Relaxed surfaces of Lu2Nb4Ga3C3 (Cmcm)

Miller indices refer to the conventional cell with roughly a = 9.8 Å, b = 5.7 Å, c = 14.1 Å. A slab's termination, or an adsorbate's site, needn't be the most stable one. Unless it was free, the lattice is the bulk crystal's, which may come from another functional.

A (001) slab (6 C, 6 Ga, 4 Lu and 8 Nb atoms, net moment 1.4 μB), relaxed in r2SCAN with the first 9 atoms held:
24
Lattice="5.5824 0 0 -2.7912 4.8239 0 0 0 27.125" pbc="T T F"
C 0 0 11.076
C 2.791 1.643 11.076
C 0 3.181 11.076
Nb 4.623 1.563 12.212
Nb 1.831 3.261 12.212
Lu 1.896 0 12.592
Ga 4.46 0 14.533
Ga 0.546 2.243 14.533
Ga 3.337 2.581 14.533
Ga 1.258 0 7.649
Ga 2.394 2.368 7.679
Ga -0.397 2.456 7.679
Lu 3.726 0 9.472
Nb 0.976 1.56 9.951
Nb -1.815 3.264 9.951
Lu 1.89 0 16.447
Nb 4.607 1.563 16.86
Nb 1.815 3.261 16.86
C 5.577 0 17.999
C 2.773 1.644 17.991
C -0.018 3.18 17.991
Nb 0.956 1.557 19.071
Nb -1.835 3.267 19.071
Lu 3.66 0 19.502

A (310) slab (24 C, 24 Ga, 16 Lu and 32 Nb atoms, net moment 0.5 μB), relaxed in r2SCAN:
96
Lattice="9.6637 0 0 0 13.8253 0 0 0 28.052" pbc="T T F"
Ga 1.027 10.369 7.825
Ga 5.409 10.369 7.874
Ga 7.996 10.369 8.269
Lu 3.209 8.477 8.925
Lu 3.209 12.261 8.925
Nb 9.66 8.192 9.128
Nb 9.66 12.546 9.128
Nb 6.464 8.096 9.16
Nb 6.464 12.642 9.16
C 4.816 0.011 9.767
C 8.097 0.021 9.758
C 4.816 6.901 9.767
C 8.097 6.892 9.758
C 1.585 6.961 9.776
C 1.585 13.777 9.776
Ga 0.614 10.369 10.54
Ga 5.851 10.369 10.488
Nb 3.187 1.042 10.699
Nb 3.187 5.87 10.699
Nb 0.017 1.079 10.791
Lu 6.48 1.438 10.79
Lu 6.48 5.475 10.79
Nb 0.017 5.834 10.791
Ga 1.622 3.456 11.063
Ga 3.259 10.369 11.541
Nb 1.616 8.083 11.75
Nb 4.898 8.07 11.685
Nb 1.616 12.655 11.75
Nb 4.898 12.668 11.685
Ga 4.22 3.456 11.824
Lu 8.027 8.458 11.785
Lu 8.027 12.28 11.785
Ga 8.691 3.456 11.89
C 0.018 0.002 12.643
C 3.241 0.02 12.595
C 0.018 6.911 12.643
C 3.241 6.893 12.595
C 6.433 6.925 12.663
C 6.433 13.813 12.663
Ga 1.01 10.369 13.287
Ga 5.487 10.369 13.276
Nb 8.065 1.133 13.502
Nb 8.065 5.78 13.502
Nb 4.8 1.124 13.562
Lu 1.656 1.5 13.601
Lu 1.656 5.413 13.601
Nb 4.8 5.788 13.562
Ga 6.436 3.456 13.69
Ga 8.086 10.369 14.362
Nb 0.059 8.037 14.49
Lu 3.203 8.413 14.451
Lu 3.203 12.325 14.451
Nb 0.059 12.701 14.49
Nb 6.457 8.046 14.55
Nb 6.457 12.692 14.55
Ga 3.849 3.456 14.765
Ga 9.035 3.456 14.776
C 8.089 0.012 15.389
C 4.84 6.915 15.409
C 8.089 6.9 15.389
C 4.84 13.823 15.409
C 1.617 6.932 15.457
C 1.617 13.806 15.457
Ga 0.639 10.369 16.228
Ga 5.83 10.369 16.162
Nb 3.243 1.17 16.303
Lu 6.495 1.545 16.267
Lu 6.495 5.368 16.267
Nb 3.243 5.743 16.303
Nb 9.624 1.157 16.367
Nb 9.624 5.755 16.367
Ga 1.599 3.456 16.511
Ga 3.236 10.369 16.989
Nb 4.842 7.992 17.261
Lu 8.042 8.351 17.262
Lu 8.042 12.387 17.262
Nb 4.842 12.746 17.261
Nb 1.671 7.955 17.353
Nb 1.671 12.783 17.353
Ga 4.244 3.456 17.512
Ga 8.671 3.456 17.564
C 3.274 0.048 18.276
C 0.043 6.924 18.285
C 3.274 6.865 18.276
C 6.425 6.933 18.294
C 0.043 13.814 18.285
C 6.425 13.804 18.294
Nb 8.058 1.184 18.892
Nb 4.862 1.279 18.924
Nb 4.862 5.633 18.924
Nb 8.058 5.729 18.892
Lu 1.649 1.564 19.127
Lu 1.649 5.349 19.127
Ga 6.526 3.456 19.783
Ga 3.831 3.456 20.227
Ga 9.113 3.456 20.178

A (010) slab (24 C, 24 Ga, 16 Lu and 32 Nb atoms), relaxed in r2SCAN:
96
Lattice="9.6478 0 0 0 13.8253 0 0 0 28.1043" pbc="T T F"
Ga 2.695 3.456 7.865
Ga 6.953 3.456 7.865
Ga 0 3.456 8.023
Lu 4.824 1.473 8.966
Lu 4.824 5.439 8.966
Nb 1.571 1.306 9.137
Nb 8.077 1.306 9.137
Nb 1.571 5.607 9.137
Nb 8.077 5.607 9.137
C 3.088 0.021 9.808
C 6.56 0.021 9.808
C 0 0.079 9.844
C 0 6.834 9.844
C 3.088 6.892 9.808
C 6.56 6.892 9.808
Ga 2.238 3.456 10.556
Ga 7.41 3.456 10.556
Lu 4.824 8.304 10.709
Lu 4.824 12.434 10.709
Nb 1.534 7.979 10.839
Nb 8.114 7.979 10.839
Nb 1.534 12.759 10.839
Nb 8.114 12.759 10.839
Ga 0 10.369 11.093
Ga 4.824 3.456 11.559
Nb 3.255 1.177 11.744
Nb 6.393 1.177 11.744
Nb 3.255 5.735 11.744
Nb 6.393 5.735 11.744
Ga 2.648 10.369 11.847
Ga 7 10.369 11.847
Lu 0 1.559 11.853
Lu 0 5.353 11.853
C 4.824 0 12.63
C 4.824 6.913 12.63
C 1.63 -0.001 12.668
C 8.018 -0.001 12.668
C 1.63 6.914 12.668
C 8.018 6.914 12.668
Ga 2.589 3.456 13.304
Ga 7.059 3.456 13.304
Nb 3.26 8.047 13.593
Nb 6.387 8.047 13.593
Lu 0 8.423 13.564
Lu 0 12.315 13.564
Nb 3.26 12.691 13.593
Nb 6.387 12.691 13.593
Ga 4.824 10.369 13.653
Nb 1.563 1.134 14.511
Nb 8.084 1.134 14.511
Lu 4.824 1.51 14.54
Ga 0 3.456 14.452
Lu 4.824 5.402 14.54
Nb 1.563 5.779 14.511
Nb 8.084 5.779 14.511
Ga 2.235 10.369 14.8
Ga 7.413 10.369 14.8
C 3.194 0.001 15.437
C 6.454 0.001 15.437
C 3.194 6.911 15.437
C 6.454 6.911 15.437
C 0 0 15.474
C 0 6.912 15.474
Ga 2.176 3.456 16.258
Ga 7.472 3.456 16.258
Lu 4.824 8.472 16.251
Lu 4.824 12.266 16.251
Nb 1.569 8.09 16.36
Nb 8.079 8.09 16.36
Nb 1.569 12.648 16.36
Nb 8.079 12.648 16.36
Ga 0 10.369 16.545
Ga 4.824 3.456 17.011
Nb 3.29 1.067 17.266
Nb 6.357 1.067 17.266
Nb 3.29 5.846 17.266
Nb 6.357 5.846 17.266
Lu 0 1.392 17.395
Lu 0 5.521 17.395
Ga 2.586 10.369 17.548
Ga 7.062 10.369 17.548
C 1.736 6.933 18.296
C 7.912 6.933 18.296
C 4.824 6.991 18.26
C 4.824 13.747 18.26
C 1.736 13.805 18.296
C 7.912 13.805 18.296
Nb 3.253 8.218 18.967
Nb 6.395 8.218 18.967
Nb 3.253 12.519 18.967
Nb 6.395 12.519 18.967
Lu 0 8.386 19.138
Lu 0 12.352 19.138
Ga 4.824 10.369 20.081
Ga 2.129 10.369 20.239
Ga 7.519 10.369 20.239

A (110) slab (18 C, 18 Ga, 12 Lu and 24 Nb atoms, net moment 1.2 μB), relaxed in r2SCAN:
72
Lattice="5.5732 0 0 0 13.8253 0 0 0 28.1851" pbc="T T F"
Lu 1.659 8.511 7.687
Ga 4.549 10.369 7.687
Lu 1.659 12.227 7.687
C 5.51 0.025 7.806
Nb 3.826 1.17 7.805
Nb 3.826 5.743 7.805
C 5.51 6.888 7.806
Ga 2.382 3.456 8.375
Ga 5.055 3.456 8.644
C 2.787 6.95 9.147
C 2.787 13.788 9.147
Nb 0.984 1.158 9.186
Nb 0.984 5.754 9.186
Nb 4.624 8.041 9.342
Nb 4.624 12.697 9.342
Ga 0.533 10.369 9.94
Ga 3.315 10.369 10.136
C 0.055 0.016 10.864
Lu 3.748 1.508 10.901
Ga 1.106 3.456 10.86
Lu 3.748 5.405 10.901
C 0.055 6.896 10.864
Nb 1.928 8.037 10.867
Nb 1.928 12.701 10.867
Nb 0.899 1.133 12.488
Nb 0.899 5.78 12.488
C 2.774 6.921 12.503
Lu 4.641 8.436 12.465
Ga 1.709 10.369 12.469
Lu 4.641 12.302 12.465
C 2.774 13.817 12.503
Ga 5.06 3.456 13.156
Ga 2.247 3.456 13.413
Nb 3.756 1.144 14.035
Nb 3.756 5.769 14.035
C 0.018 0 14.093
C 0.018 6.913 14.093
Nb 1.854 8.056 14.15
Nb 1.854 12.681 14.15
Ga 3.363 10.369 14.772
Ga 0.55 10.369 15.029
C 2.836 0.009 15.682
Lu 0.969 1.524 15.72
Ga 3.901 3.456 15.716
Lu 0.969 5.389 15.72
C 2.836 6.904 15.682
Nb 4.711 8.045 15.698
Nb 4.711 12.692 15.698
Nb 3.681 1.124 17.318
Nb 3.681 5.788 17.318
C 5.555 6.929 17.321
Lu 1.862 8.421 17.284
Ga 4.504 10.369 17.325
Lu 1.862 12.317 17.284
C 5.555 13.809 17.321
Ga 2.294 3.456 18.049
Ga 5.077 3.456 18.246
Nb 0.986 1.129 18.843
Nb 0.986 5.784 18.843
C 2.823 0.038 19.038
C 2.823 6.875 19.038
Nb 4.626 8.071 18.999
Nb 4.626 12.667 18.999
Ga 0.555 10.369 19.541
Ga 3.228 10.369 19.81
C 0.1 6.937 20.379
Nb 1.784 8.083 20.38
Nb 1.784 12.655 20.38
C 0.1 13.801 20.379
Lu 3.951 1.598 20.498
Ga 1.061 3.456 20.498
Lu 3.951 5.314 20.498

A (021) slab (24 C, 24 Ga, 16 Lu and 32 Nb atoms, net moment 2.4 μB), relaxed in r2SCAN with the first 43 atoms held:
96
Lattice="9.6478 0 0 4.8239 14.1042 0 0 0 27.5108" pbc="T T F"
Ga 4.824 1.953 11.456
Nb 8.085 6.595 11.671
Nb 11.211 6.595 11.671
Lu 4.824 6.98 11.683
C 6.466 12.447 11.873
C 9.648 12.447 11.873
C 12.829 12.447 11.873
Lu 9.648 3.81 12.063
Nb 3.261 4.195 12.075
Nb 6.387 4.195 12.075
Ga 9.648 8.837 12.29
Lu 4.824 10.784 12.451
Nb 8.085 11.143 12.589
Nb 11.211 11.143 12.589
Ga 2.581 1.623 13.092
Ga 7.066 1.623 13.092
C 4.824 5.119 13.241
C 8.005 5.119 13.241
C 11.29 5.119 13.241
Ga 7.066 8.615 13.39
Ga 12.229 8.615 13.39
Nb 6.387 13.198 13.893
Nb 12.909 13.198 13.893
Lu 9.648 13.558 14.031
Ga 9.648 1.401 14.192
Nb 3.261 6.043 14.407
Nb 6.387 6.043 14.407
Lu 9.648 6.428 14.419
C 4.824 11.895 14.609
C 8.005 11.895 14.609
C 11.29 11.895 14.609
Lu 4.824 3.258 14.799
Nb 1.563 3.643 14.811
Nb 8.085 3.643 14.811
Ga 4.824 8.285 15.026
Lu 9.648 10.231 15.187
Nb 6.387 10.591 15.325
Nb 12.909 10.591 15.325
Ga 2.243 1.07 15.828
Ga 7.405 1.07 15.828
C 3.181 4.566 15.977
C 6.466 4.566 15.977
C 9.648 4.566 15.977
Ga 2.685 2.695 7.863
Ga 6.963 2.695 7.863
Ga 9.648 2.634 8.098
Lu 4.824 0.518 8.532
Nb 1.582 0.295 8.662
Nb 8.066 0.295 8.662
C 7.927 13.015 9.086
C 11.368 13.015 9.086
C 4.824 13.056 9.125
Lu 4.824 4.483 9.292
Nb 1.579 4.612 9.516
Nb 8.069 4.612 9.516
Lu 9.648 11.405 9.72
Ga 4.824 9.486 9.84
Nb 6.368 11.748 9.877
Nb 12.928 11.748 9.877
C 3.105 5.664 10.45
C 6.543 5.664 10.45
Ga 2.224 2.167 10.46
Ga 7.424 2.167 10.46
C 9.648 5.675 10.463
Ga 7.2 9.184 10.71
Ga 12.096 9.184 10.71
Nb 8.095 13.776 11.195
Nb 11.201 13.776 11.195
Lu 9.648 0.023 11.362
Ga 7.368 8.042 16.136
Ga 11.928 8.042 16.136
Nb 8.114 12.654 16.609
Nb 11.182 12.654 16.609
Ga 4.824 0.902 16.811
Lu 4.824 12.942 16.762
Nb 8.092 5.541 17.083
Nb 11.203 5.541 17.083
Lu 4.824 5.953 17.12
C 6.528 11.394 17.417
C 9.648 11.375 17.415
C 12.768 11.394 17.417
Nb 3.289 3.141 17.522
Nb 6.358 3.141 17.522
Lu 9.648 2.83 17.602
Nb 8.058 10.028 17.835
Nb 11.238 10.028 17.835
Ga 9.648 7.762 17.875
Lu 4.824 9.777 17.986
C 4.824 4.081 18.749
C 1.718 4.049 18.761
C 7.93 4.049 18.761
Ga 2.609 7.608 18.912
Ga 7.039 7.608 18.912
Nb 3.217 5.105 19.646
Nb 6.431 5.105 19.646
Lu 9.648 5.408 19.787
